Relaxed surfaces of Te3Sc4As2Cs (P-6m2)

Miller indices refer to the conventional cell with roughly a = 4.0 Å, c = 18.9 Å. A slab's termination, or an adsorbate's site, needn't be the most stable one. Unless it was free, the lattice is the bulk crystal's, which may come from another functional.

A (10-11) slab (6 As, 3 Cs, 12 Sc and 9 Te atoms), relaxed in r2SCAN+rVV10 with the first 14 atoms held:
30
Lattice="4.047 0 0 2.0235 19.0091 0 0 0 29.0593" pbc="T T F"
Sc 2.024 16.316 12.439
Sc 2.024 4.059 12.517
Sc 4.047 0.97 13.127
As 4.047 14.734 13.331
Te 4.047 5.518 13.98
Sc 2.024 13.011 14.197
As 2.024 2.121 14.531
Te 4.047 11.122 15.031
Te 2.024 17.717 15.08
Cs 2.024 8.104 15.654
Sc 4.047 15.67 15.884
Sc 4.047 3.413 15.962
Sc 2.024 0.324 16.571
As 2.024 14.088 16.776
Te 4.047 0.073 8.236
Sc 4.047 17.117 9.257
As 2.024 15.437 9.836
Sc 2.024 1.49 9.928
Sc 4.047 13.856 10.855
As 4.047 2.885 11.066
Te 2.024 11.861 11.324
Te 4.047 18.36 11.79
Cs 4.047 8.96 11.923
Te 2.024 4.946 17.438
Sc 4.047 12.259 17.574
As 4.047 1.388 17.889
Te 2.024 10.598 18.716
Sc 2.024 2.806 19.312
Cs 4.047 7.229 19.874
Te 4.047 3.615 21.042

A (10-10) slab (6 As, 3 Cs, 12 Sc and 9 Te atoms), relaxed in r2SCAN+rVV10 with the first 14 atoms held:
30
Lattice="4.047 0 0 0 18.6832 0 0 0 29.2311" pbc="T T F"
Sc 0 1.863 12.863
Te 0 6.491 12.863
Te 0 12.192 12.863
Sc 0 16.82 12.863
As 2.024 3.253 14.031
Cs 2.024 9.342 14.031
As 2.024 15.43 14.031
Te 0 0 15.2
Sc 0 4.787 15.2
Sc 0 13.896 15.2
Sc 2.024 1.863 16.368
Te 2.024 6.491 16.368
Te 2.024 12.192 16.368
Sc 2.024 16.82 16.368
Te 0 0 8.255
Sc 2.024 1.743 9.628
Sc 2.024 16.94 9.628
As 0 3.295 10.523
As 0 15.388 10.523
Sc 2.024 4.68 11.847
Sc 2.024 14.003 11.847
Te 2.024 0 11.854
As 0 3.196 17.558
As 0 15.487 17.558
Cs 0 9.342 17.756
Sc 2.024 4.868 18.623
Sc 2.024 13.815 18.623
Te 0 6.28 20.127
Te 0 12.403 20.127
Cs 2.024 9.342 21.455

A (20-21) slab (12 As, 6 Cs, 24 Sc and 18 Te atoms), relaxed in r2SCAN+rVV10 with the first 32 atoms held:
60
Lattice="4.047 0 0 2.0235 37.5304 0 0 0 30.3627" pbc="T T F"
As 4.047 21.623 12.565
Sc 2.024 35.239 12.669
Sc 4.047 1.419 13.017
Sc 2.024 13.508 12.977
Cs 4.047 27.684 13.133
Te 4.047 6.026 13.449
Te 2.024 18.274 13.424
As 4.047 33.746 13.702
Sc 2.024 23.041 13.871
Te 4.047 11.703 13.981
As 2.024 2.694 14.31
Sc 4.047 16.31 14.413
Sc 2.024 32.109 14.722
Sc 4.047 20.02 14.761
Cs 2.024 8.755 14.878
Te 4.047 24.628 15.194
Te 2.024 36.876 15.169
As 2.024 14.817 15.447
Sc 4.047 4.112 15.616
Te 4.047 30.304 15.726
As 2.024 21.295 16.054
Sc 4.047 34.911 16.158
Sc 2.024 1.091 16.506
Sc 4.047 13.181 16.467
Cs 2.024 27.357 16.623
Te 2.024 5.699 16.938
Te 4.047 17.947 16.914
As 2.024 33.418 17.192
Sc 4.047 22.713 17.361
Te 2.024 11.375 17.471
As 4.047 2.366 17.799
Sc 2.024 15.983 17.903
Te 4.047 0.02 8.248
Sc 4.047 35.689 9.448
Sc 2.024 1.614 9.787
Te 4.047 18.593 9.912
As 2.024 34.062 10.188
As 4.047 3.071 10.825
Sc 2.024 16.701 11.108
Sc 2.024 20.217 11.437
Sc 4.047 32.567 11.357
Te 4.047 37.194 11.837
As 4.047 15.075 11.894
Te 2.024 30.614 12.043
Sc 2.024 4.32 12.271
Sc 4.047 31.672 18.149
Sc 2.024 19.799 18.179
Cs 4.047 8.404 18.598
Te 2.024 24.397 18.677
Sc 2.024 3.895 19.042
As 4.047 14.548 18.961
Te 2.024 30.12 19.445
As 4.047 20.912 19.457
Sc 2.024 12.782 19.87
Te 4.047 5.157 20.67
Sc 2.024 22.45 20.745
Cs 4.047 26.893 20.888
Te 4.047 11.239 21.226
Cs 2.024 8.071 22.294
Te 4.047 23.417 22.395

A (20-23) slab (14 As, 7 Cs, 28 Sc and 21 Te atoms), relaxed in r2SCAN+rVV10 with the first 38 atoms held:
70
Lattice="4.047 0 0 2.0235 38.8175 0 0 0 31.1287" pbc="T T F"
Te 4.047 30.354 12.675
Te 4.047 4.982 12.817
Sc 4.047 22.593 12.918
As 4.047 14.22 12.989
Cs 2.024 27.294 13.027
As 2.024 1.55 13.065
Sc 2.024 19.462 13.251
Te 2.024 36.919 13.308
Sc 2.024 12.427 13.698
Sc 4.047 34.809 13.928
Te 4.047 10.471 14.362
Te 2.024 23.917 14.504
Sc 4.047 2.71 14.605
Cs 2.024 7.41 14.714
As 2.024 33.154 14.676
As 4.047 20.484 14.752
Sc 4.047 38.396 14.938
Te 2.024 17.035 14.995
Sc 4.047 31.361 15.385
Sc 4.047 14.925 15.615
Te 2.024 29.405 16.049
Te 2.024 4.033 16.191
Sc 2.024 21.644 16.292
As 4.047 0.6 16.439
As 2.024 13.271 16.363
Cs 4.047 26.344 16.401
Sc 4.047 18.513 16.625
Te 4.047 35.969 16.682
Sc 4.047 11.478 17.072
Sc 2.024 33.859 17.302
Te 2.024 9.521 17.735
Te 4.047 22.967 17.878
Sc 2.024 1.76 17.979
Cs 4.047 6.461 18.088
As 2.024 19.534 18.126
As 4.047 32.205 18.05
Sc 2.024 37.447 18.311
Te 4.047 16.086 18.369
Te 2.024 19.01 8.295
Sc 2.024 1.396 8.895
Sc 4.047 16.962 9.142
As 2.024 15.249 9.599
As 4.047 2.735 9.669
Te 4.047 37.601 9.814
Sc 4.047 20.271 10.101
Sc 4.047 13.576 10.443
Te 2.024 11.545 10.715
Sc 2.024 35.62 10.836
Cs 4.047 8.594 11.072
As 4.047 33.96 11.278
Sc 2.024 3.49 11.391
As 2.024 21.552 11.37
Sc 4.047 0.502 11.501
Te 4.047 17.973 11.768
Sc 2.024 32.351 12.207
Sc 2.024 15.875 12.304
Sc 2.024 30.302 18.681
Sc 2.024 14.024 18.882
Te 4.047 3.13 19.596
Sc 4.047 20.736 19.642
As 4.047 12.374 19.699
Te 4.047 28.546 19.665
As 4.047 38.368 19.723
Sc 2.024 10.479 20.351
Cs 2.024 25.064 20.518
Sc 4.047 0.845 21.278
Te 4.047 8.704 21.341
Te 2.024 21.438 21.434
Cs 2.024 5.246 22.208
Te 2.024 1.507 23.065

A (21-34) slab (18 As, 9 Cs, 36 Sc and 27 Te atoms), relaxed in r2SCAN+rVV10 with the first 41 atoms held:
90
Lattice="10.7075 0 0 4.5889 19.4201 0 0 0 30.1294" pbc="T T F"
As 3.059 0.72 12.56
Cs 6.883 6.939 12.947
Te 11.472 3.955 13.018
Sc 12.237 18.562 13.03
Te 4.589 9.802 13.3
Sc 13.002 11.561 13.34
As 10.707 13.157 13.333
Sc 8.413 14.615 13.288
Sc 5.354 2.075 13.403
Te 6.119 16.528 13.371
As 9.943 0.359 13.834
Cs 3.059 6.577 14.221
Te 7.648 3.594 14.293
Sc 8.413 18.201 14.305
Te 11.472 9.44 14.574
Sc 9.178 11.2 14.614
As 6.883 12.796 14.608
Sc 4.589 14.254 14.562
Te 13.002 16.167 14.646
Sc 1.53 1.714 14.678
As 10.707 19.418 15.109
Cs 9.943 6.216 15.495
Te 3.824 3.233 15.567
Sc 4.589 17.839 15.579
Te 7.648 9.079 15.848
Sc 11.472 13.892 15.837
Sc 5.354 10.839 15.888
As 3.059 12.435 15.882
Te 9.178 15.806 15.92
Sc 8.413 1.353 15.952
As 6.883 19.056 16.383
Te 10.707 2.871 16.842
Cs 6.119 5.855 16.77
Sc 11.472 17.478 16.853
Te 3.824 8.718 17.123
Sc 7.648 13.531 17.111
Sc 4.589 0.991 17.226
Sc 12.237 10.477 17.163
As 9.943 12.073 17.157
Te 5.354 15.444 17.195
As 13.767 18.695 17.658
Te 8.685 14.083 6.958
Cs 9.162 10.267 7.964
Te 10.898 18.066 8.2
As 4.347 14.705 8.326
Sc 6.512 13.346 8.45
Sc 12.856 15.963 8.624
Te 5.407 10.89 9.173
Sc 9.197 15.591 9.338
Te 7.029 17.637 9.46
Sc 8.412 0.154 9.615
Sc 3.116 12.702 9.735
As 11.464 14.128 9.652
Cs 3.678 7.717 10.002
As 10.633 1.474 10.054
Te 12.146 10.515 10.551
Sc 9.299 19.053 10.636
As 7.67 13.871 10.81
Sc 5.412 15.414 10.774
Sc 9.984 12.348 11.024
Te 13.818 17.225 10.954
Sc 2.148 2.656 11.082
Te 4.482 4.209 11.281
As 6.863 1.13 11.357
Sc 5.434 18.902 11.682
Te 8.443 10.109 11.896
Sc 6.161 11.878 12.037
As 3.89 13.493 12.115
Sc 12.3 14.939 12.123
Te 9.983 16.814 12.146
Sc 9.231 2.283 12.26
Sc 7.633 17.142 17.941
Sc 8.433 10.311 18.19
Sc 3.999 13.251 18.156
Te 6.888 2.588 18.344
Cs 2.209 5.661 18.339
Sc 0.793 0.494 18.498
As 6.181 11.807 18.457
Te 12.515 15.031 18.813
As 9.901 18.252 18.76
Te 10.582 8.627 18.887
Sc 14.663 16.998 19.4
Te 2.866 2.156 19.641
Sc 7.354 0.18 19.753
As 6.401 17.56 20.158
Cs 9.923 3.706 20.417
Sc 8.408 19.117 20.676
Te 9.846 0.099 21.033
Cs 5.38 3.756 21.73
Te 5.991 0.301 22.287

A (31-43) slab (22 As, 11 Cs, 44 Sc and 33 Te atoms), relaxed in r2SCAN+rVV10 with the first 44 atoms held:
110
Lattice="14.5918 0 0 -2.8061 18.9094 0 0 0 28.6189" pbc="T T F"
Te 6.735 18.16 12.065
Sc 2.806 13.28 12.287
Sc 8.98 16.219 12.417
Te 1.122 5.714 12.745
Te 5.051 11.497 12.664
Sc 9.541 3.98 12.803
As 11.224 14.745 12.843
As 3.367 2.415 12.886
Cs 7.296 8.58 12.865
Sc 11.786 0.992 12.992
Te 2.806 18.01 13.025
Sc -1.122 13.13 13.247
Sc 5.051 16.069 13.378
Te 1.122 11.347 13.625
Te 11.786 5.564 13.706
As 14.031 2.265 13.847
Sc 5.612 3.831 13.763
Cs 3.367 8.43 13.825
As 7.296 14.596 13.804
Sc 7.857 0.842 13.953
Te -1.122 17.86 13.985
Sc 9.541 12.98 14.208
Sc 1.122 15.919 14.338
Te 11.786 11.197 14.585
Sc 1.684 3.681 14.724
Te 7.857 5.414 14.666
As 10.102 2.115 14.807
Cs -0.561 8.28 14.786
As 3.367 14.446 14.764
Sc 3.929 0.692 14.913
Te 9.541 17.71 14.946
Sc 5.612 12.83 15.168
Sc 11.786 15.769 15.299
Te 7.857 11.047 15.546
Te 3.929 5.264 15.627
Sc 12.347 3.531 15.684
Cs 10.102 8.13 15.746
As -0.561 14.296 15.725
As 6.173 1.965 15.768
Sc 0 0.542 15.874
Te 5.612 17.56 15.906
Sc 1.684 12.68 16.128
Sc 7.857 15.619 16.259
Te 3.929 10.897 16.506
Te 8.054 18.766 8.141
Cs 5.763 12.095 8.568
Sc 2.425 1.789 8.745
As 12.209 15.322 9.028
Sc 10.006 16.726 9
As 4.51 3.117 9.085
Te 2.237 12.896 9.14
Te 4.043 18.517 9.086
Sc 12.825 1.485 9.548
Sc -0.304 13.82 9.706
Sc 6.25 16.716 9.753
As 8.339 15.032 9.945
As 0.462 2.934 9.962
Te 0.09 18.297 10.02
Sc 9.038 1.306 10.236
Sc 6.544 4.371 10.268
Te 8.943 5.707 10.337
Cs 1.388 9.498 10.354
Sc 10.673 13.63 10.534
Te 12.857 11.666 10.632
Sc 2.48 16.496 10.627
As 4.617 14.984 10.942
Sc 5.059 1.243 11.018
As 11.207 2.745 11.02
Sc 2.813 4.137 11.035
Te 10.7 18.277 11.247
Cs 11.167 8.48 11.256
Te 8.909 11.566 11.452
Sc -1.679 16.356 11.474
Sc 6.799 13.529 11.578
Te 4.892 6.023 11.694
As 0.579 14.914 11.943
Sc 1.204 1.09 11.996
As 7.301 2.52 11.958
Sc 13.505 3.99 11.997
As 2.204 1.813 16.627
Sc 10.652 0.461 16.701
Te 0 5.189 16.669
As 10.039 14.114 16.666
Sc 8.353 3.477 16.784
Te 1.82 17.596 17.02
Cs 6.272 7.978 17.101
Sc 12.217 12.326 17.059
Sc 3.886 15.485 17.082
Sc 6.992 0.355 17.597
As 12.9 1.607 17.561
Sc 4.353 3.318 17.564
As 6.194 14.133 17.607
Te 10.615 5.084 17.655
Te -0.04 10.822 17.652
Te -2.151 17.14 17.819
Sc 0.178 15.522 17.883
Sc 8.339 12.322 17.973
Sc 0.475 3.091 18.508
As 9.099 1.42 18.61
Cs 2.558 7.392 18.607
As 2.297 14.01 18.554
Te 6.617 4.597 18.744
Te 10.548 10.682 18.723
Sc 4.516 12.491 18.695
Sc 11.31 2.858 19.175
Cs 12.987 7.55 19.37
Te 2.806 3.839 19.824
Te 6.509 10.876 19.798
Cs 8.518 7.649 20.492
Te 13.338 3.871 20.707
